Relaxed crystal structures

Y3Mn2Si3 (Cmcm), relaxed in r2SCAN:
{"group": "Cmcm", "cell": {"a": 4.168, "b": 10.904, "c": 13.95}, "sites": [["Y", "4c", 0, 0.1399, 0.25], ["Y", "8f", 0, 0.4278, 0.1148], ["Mn", "8f", 0, 0.2811, 0.583], ["Si", "4c", 0, 0.8363, 0.25], ["Si", "8f", 0, 0.1078, 0.0397]]}

Y3Fe2Si3 (Cmcm), relaxed in r2SCAN:
{"group": "Cmcm", "cell": {"a": 4.135, "b": 10.547, "c": 13.855}, "sites": [["Y", "4c", 0, 0.1345, 0.25], ["Y", "8f", 0, 0.4193, 0.1137], ["Fe", "8f", 0, 0.2848, 0.5816], ["Si", "4c", 0, 0.8281, 0.25], ["Si", "8f", 0, 0.1183, 0.0386]]}

Y3Fe2AlSi2 (Cmcm), relaxed in r2SCAN:
{"group": "Cmcm", "cell": {"a": 4.19, "b": 10.687, "c": 14.114}, "sites": [["Y", "4c", 0, 0.1301, 0.25], ["Y", "8f", 0, 0.421, 0.1071], ["Fe", "8f", 0, 0.2866, 0.5833], ["Al", "4c", 0, 0.8279, 0.25], ["Si", "8f", 0, 0.1242, 0.0411]]}

Zr3Mn2Si3 (Cmcm), relaxed in r2SCAN:
{"group": "Cmcm", "cell": {"a": 3.857, "b": 10.567, "c": 13.078}, "sites": [["Zr", "4c", 0, 0.1375, 0.25], ["Zr", "8f", 0, 0.4295, 0.1149], ["Mn", "8f", 0, 0.2785, 0.5813], ["Si", "4c", 0, 0.8374, 0.25], ["Si", "8f", 0, 0.1004, 0.041]]}

Ti3Mn2Si3 (Cmcm), relaxed in r2SCAN:
{"group": "Cmcm", "cell": {"a": 3.608, "b": 10.262, "c": 12.442}, "sites": [["Ti", "4c", 0, 0.1497, 0.25], ["Ti", "8f", 0, 0.4317, 0.1155], ["Mn", "8f", 0, 0.2715, 0.584], ["Si", "4c", 0, 0.85, 0.25], ["Si", "8f", 0, 0.0985, 0.0441]]}

Sc3Cr2Si3 (Cmcm), relaxed in r2SCAN:
{"group": "Cmcm", "cell": {"a": 3.979, "b": 10.671, "c": 13.101}, "sites": [["Sc", "4c", 0, 0.1467, 0.25], ["Sc", "8f", 0, 0.4297, 0.1164], ["Cr", "8f", 0, 0.2785, 0.5823], ["Si", "4c", 0, 0.8397, 0.25], ["Si", "8f", 0, 0.1008, 0.0396]]}

Ca2ScFe2Si3 (Cmcm), relaxed in r2SCAN:
{"group": "Cmcm", "cell": {"a": 4.168, "b": 10.855, "c": 13.356}, "sites": [["Sc", "4c", 0, 0.1542, 0.25], ["Ca", "8f", 0, 0.4305, 0.1152], ["Fe", "8f", 0, 0.2806, 0.5827], ["Si", "4c", 0, 0.8149, 0.25], ["Si", "8f", 0, 0.1267, 0.0455]]}
